Relaxed structures: Cmc21 Ag2GeS3(100) on I-4 BPO4(100)

2 cells of Ag2GeS3(100) on 3 of BPO4(100), with [010] along [001]; the film is strained by +0.5% and −5.0% in the plane and +3.4% along its normal. The learned potential PET-MAD placed the film on the substrate, for up to three pairs of terminations. DFT then relaxed up to 6 Å on each side of the interface, with the rest of the substrate held and the rest of the film rigid, and the same atoms of each slab alone.

The interface (32 Ag, 27 B, 16 Ge, 108 O, 27 P and 48 S atoms), relaxed in r2SCAN+rVV10:
258
Lattice="0 6.6485 0 -12.9252 0 0 0 0 57.6" pbc="T T F"
O -10.154 2.576 6.78
O -5.845 2.576 6.78
O -1.537 2.576 6.78
O -11.999 0.884 7.385
O -7.691 0.884 7.385
O -3.383 0.884 7.385
P -10.765 1.774 7.815
P -6.456 1.774 7.815
P -2.148 1.774 7.815
B -12.838 0.277 8.273
B -8.53 0.277 8.273
B -4.221 0.277 8.273
O -9.812 0.647 8.475
O -5.503 0.647 8.475
O -1.195 0.647 8.475
O -12.335 5.855 9.003
O -8.027 5.855 9.003
O -3.719 5.855 9.003
O -11.369 2.471 9.081
O -7.061 2.471 9.081
O -2.752 2.471 9.081
O -9.739 4.144 9.492
O -5.431 4.144 9.492
O -1.123 4.144 9.492
B -10.776 3.299 10.086
B -6.468 3.299 10.086
B -2.16 3.299 10.086
P -8.637 4.974 10.129
P -4.329 4.974 10.129
P -0.021 4.974 10.129
O -11.812 4.141 10.714
O -7.503 4.141 10.714
O -3.195 4.141 10.714
O -10.15 2.506 11.161
O -5.842 2.506 11.161
O -1.534 2.506 11.161
O -9.239 5.829 11.244
O -4.93 5.829 11.244
O -0.622 5.829 11.244
O -11.888 0.816 11.66
O -7.58 0.816 11.66
O -3.272 0.816 11.66
B -8.617 0 12.287
B -4.309 0 12.287
B -0.001 0 12.287
P -10.771 1.666 12.278
P -6.462 1.666 12.278
P -2.154 1.666 12.278
O -9.658 0.819 12.904
O -5.35 0.819 12.904
O -1.041 0.819 12.904
O -12.306 5.829 13.327
O -7.997 5.829 13.327
O -3.689 5.829 13.327
O -11.39 2.505 13.398
O -7.082 2.505 13.398
O -2.773 2.505 13.398
O -9.729 4.143 13.82
O -5.421 4.143 13.82
O -1.113 4.143 13.82
B -10.771 3.324 14.439
B -6.463 3.324 14.439
B -2.154 3.324 14.439
P -8.617 4.986 14.439
P -4.308 4.986 14.439
P 0 4.986 14.439
O -11.812 4.143 15.059
O -7.504 4.143 15.059
O -3.196 4.143 15.059
O -10.152 2.505 15.481
O -5.843 2.505 15.481
O -1.535 2.505 15.481
O -9.236 5.829 15.552
O -4.928 5.829 15.552
O -0.619 5.829 15.552
O -11.884 0.819 15.974
O -7.575 0.819 15.974
O -3.267 0.819 15.974
B -8.617 0 16.593
B -4.308 0 16.593
B 0 0 16.593
P -10.771 1.662 16.593
P -6.463 1.662 16.593
P -2.154 1.662 16.593
O -9.658 0.819 17.213
O -5.35 0.819 17.213
O -1.041 0.819 17.213
O -12.306 5.829 17.635
O -7.997 5.829 17.635
O -3.689 5.829 17.635
O -11.39 2.505 17.706
O -7.082 2.505 17.706
O -2.773 2.505 17.706
O -9.729 4.143 18.128
O -5.421 4.143 18.128
O -1.113 4.143 18.128
B -10.771 3.324 18.748
B -6.463 3.324 18.748
B -2.154 3.324 18.748
P -8.617 4.986 18.748
P -4.308 4.986 18.748
P 0 4.986 18.748
O -11.812 4.143 19.367
O -7.504 4.143 19.367
O -3.196 4.143 19.367
O -10.152 2.505 19.789
O -5.843 2.505 19.789
O -1.535 2.505 19.789
O -9.236 5.829 19.86
O -4.928 5.829 19.86
O -0.619 5.829 19.86
O -11.884 0.819 20.283
O -7.575 0.819 20.283
O -3.267 0.819 20.283
B -8.617 0.001 20.9
B -4.309 0.001 20.902
B -0.001 0.005 20.9
P -10.774 1.667 20.91
P -6.463 1.666 20.91
P -2.157 1.668 20.906
O -9.655 0.819 21.528
O -5.346 0.818 21.528
O -1.041 0.82 21.526
O -7.993 5.826 21.942
O -3.686 5.834 21.949
O -11.404 2.511 22.017
O -7.084 2.513 22.019
O -2.786 2.528 22
O -12.298 5.846 21.951
O -1.108 4.16 22.448
O -9.729 4.132 22.461
O -5.413 4.141 22.485
B -10.773 3.297 23.094
B -6.453 3.292 23.103
B -2.137 3.305 23.071
P -12.904 4.983 23.059
P -8.594 4.961 23.052
P -4.275 4.971 23.068
O -11.804 4.147 23.693
O -7.493 4.134 23.695
O -3.165 4.141 23.691
O -1.521 2.442 24.03
O -5.862 2.445 24.091
O -10.178 2.456 24.084
O -9.208 5.833 24.182
O -4.872 5.842 24.209
O -0.596 5.851 24.194
O -11.709 0.6 24.702
O -7.386 0.581 24.692
O -3.086 0.638 24.705
B -8.678 0.242 24.913
B -4.363 0.263 24.941
B -0.075 0.265 24.928
P -10.763 1.738 25.347
P -2.136 1.792 25.315
P -6.46 1.73 25.351
O -9.512 0.887 25.77
O -5.207 0.891 25.808
O -0.905 0.926 25.788
O -2.76 2.683 26.268
O -11.391 2.536 26.377
O -7.109 2.527 26.368
S -12.433 4.426 28.654
S -5.881 4.467 28.654
S -2.529 1.278 28.869
S -8.935 1.404 28.876
Ag -3.815 3.31 29.086
Ag -10.331 3.352 29.105
Ag -0.238 2.13 29.243
Ag -6.61 2.162 29.279
S -8.707 5.035 30.632
Ge -9.557 0.476 30.737
S -2.275 4.968 30.707
Ge -12.874 5.134 30.669
Ge -6.377 5.151 30.663
Ge -3.103 0.415 30.775
S -11.909 0.548 30.752
S -5.442 0.564 30.829
Ag -9.759 3.797 32.547
S -12.228 4.143 32.505
S -5.792 4.133 32.505
S -9.046 1.397 32.641
S -2.517 1.36 32.644
Ag -3.347 3.708 32.618
Ag -0.06 1.786 32.729
Ag -6.598 1.796 32.77
Ag -9.79 0.395 34.838
Ag -3.328 0.395 34.838
Ag -6.57 4.912 34.842
Ag -0.108 4.912 34.842
S -12.283 0.649 34.876
S -5.82 0.649 34.876
S -9.058 4.653 34.871
S -2.596 4.653 34.871
Ge -12.824 1.593 36.757
S -8.696 1.626 36.756
Ge -6.361 1.593 36.757
S -2.233 1.626 36.756
S -11.93 3.68 36.759
Ge -9.593 3.712 36.757
S -5.467 3.68 36.759
Ge -3.13 3.712 36.757
S -12.281 0.655 38.642
S -5.819 0.655 38.642
S -9.05 4.652 38.639
S -2.587 4.652 38.639
Ag -9.794 0.39 38.674
Ag -3.331 0.39 38.674
Ag -6.562 4.917 38.678
Ag -0.099 4.917 38.678
S -9.058 1.329 40.924
S -2.596 1.329 40.924
Ag -6.57 1.588 40.895
Ag -0.108 1.588 40.895
Ag -9.79 3.719 40.891
Ag -3.328 3.719 40.891
S -12.283 3.973 40.929
S -5.82 3.973 40.929
S -11.93 0.356 42.812
Ge -9.593 0.388 42.81
S -5.467 0.356 42.812
Ge -3.13 0.388 42.81
Ge -12.824 4.917 42.81
Ge -6.361 4.917 42.81
S -8.696 4.95 42.809
S -2.233 4.95 42.809
S -9.05 1.328 44.692
S -2.587 1.328 44.692
Ag -6.562 1.593 44.732
Ag -0.099 1.593 44.732
Ag -9.794 3.714 44.727
Ag -3.331 3.714 44.727
S -12.281 3.979 44.695
S -5.819 3.979 44.695
Ag -9.822 0.359 46.912
Ag -3.36 0.359 46.912
Ag -6.596 4.95 46.916
Ag -0.133 4.95 46.916
S -12.282 0.666 46.989
S -5.82 0.666 46.989
S -9.054 4.644 46.983
S -2.591 4.644 46.983
S -8.693 1.631 48.79
S -2.23 1.631 48.79
S -11.922 3.681 48.79
S -5.46 3.681 48.79
Ge -12.824 1.606 48.881
Ge -6.362 1.606 48.881
Ge -9.592 3.707 48.878
Ge -3.129 3.707 48.878
Ag -10.052 0.081 50.252
Ag -3.589 0.081 50.252
Ag -6.812 5.233 50.256
Ag -0.349 5.233 50.256
S -12.332 0.785 50.826
S -5.87 0.785 50.826
S -9.094 4.534 50.817
S -2.632 4.534 50.817

The strained slab of Cmc21 Ag2GeS3(100) alone (32 Ag, 16 Ge and 48 S atoms), relaxed in r2SCAN+rVV10:
96
Lattice="0 6.6485 0 -12.9252 0 0 0 0 35.84" pbc="T T F"
S -9.16 1.222 6.873
S -2.703 1.218 6.873
S -12.399 4.119 6.873
S -5.933 4.119 6.873
Ag -6.884 1.92 7.461
Ag -0.429 1.922 7.457
Ag -10.126 3.414 7.455
Ag -3.66 3.414 7.459
Ge -9.65 0.39 8.814
Ge -3.187 0.388 8.816
Ge -12.883 4.949 8.816
Ge -6.42 4.948 8.816
S -11.988 0.378 8.896
S -5.525 0.377 8.903
S -8.758 4.96 8.894
S -2.295 4.959 8.899
S -9.115 1.338 10.706
S -2.647 1.338 10.706
S -12.346 4.001 10.708
S -5.886 3.999 10.708
Ag -6.657 1.632 10.797
Ag -0.188 1.632 10.793
Ag -9.889 3.705 10.785
Ag -3.43 3.701 10.789
Ag -9.852 0.41 12.971
Ag -3.39 0.41 12.971
S -12.345 0.663 13.009
S -5.882 0.663 13.009
S -9.121 4.668 13.004
S -2.658 4.668 13.004
Ag -6.633 4.926 12.975
Ag -0.17 4.926 12.975
Ge -12.886 1.607 14.89
S -8.758 1.641 14.889
Ge -6.423 1.607 14.89
S -2.295 1.641 14.889
S -11.992 3.695 14.893
Ge -9.655 3.727 14.89
S -5.529 3.695 14.893
Ge -3.193 3.727 14.89
Ag -9.856 0.404 16.807
Ag -3.394 0.404 16.807
S -12.344 0.669 16.775
S -5.881 0.669 16.775
S -9.112 4.667 16.773
S -2.649 4.667 16.773
Ag -6.624 4.932 16.812
Ag -0.162 4.932 16.812
Ag -6.633 1.602 19.028
Ag -0.17 1.602 19.028
Ag -9.852 3.734 19.024
Ag -3.39 3.734 19.024
S -9.121 1.344 19.057
S -2.658 1.344 19.057
S -12.345 3.988 19.062
S -5.882 3.988 19.062
S -11.992 0.37 20.946
Ge -9.655 0.403 20.943
S -5.529 0.37 20.946
Ge -3.193 0.403 20.943
Ge -12.886 4.932 20.943
Ge -6.423 4.932 20.943
S -8.758 4.965 20.942
S -2.295 4.965 20.942
S -9.112 1.342 22.826
S -2.649 1.342 22.826
S -12.344 3.994 22.828
S -5.881 3.994 22.828
Ag -6.624 1.607 22.865
Ag -0.162 1.607 22.865
Ag -9.856 3.729 22.861
Ag -3.394 3.729 22.861
Ag -9.885 0.373 25.046
Ag -3.422 0.373 25.046
Ag -6.658 4.964 25.05
Ag -0.195 4.964 25.05
S -12.345 0.681 25.122
S -5.882 0.681 25.122
S -9.116 4.659 25.116
S -2.653 4.659 25.116
S -8.755 1.646 26.923
S -2.292 1.646 26.923
S -11.985 3.696 26.924
S -5.522 3.696 26.924
Ge -12.886 1.621 27.014
Ge -6.424 1.621 27.014
Ge -9.654 3.721 27.011
Ge -3.191 3.721 27.011
Ag -10.114 0.096 28.385
Ag -3.652 0.096 28.385
Ag -6.874 5.248 28.389
Ag -0.411 5.248 28.389
S -12.395 0.8 28.959
S -5.932 0.8 28.959
S -9.157 4.549 28.951
S -2.694 4.549 28.951
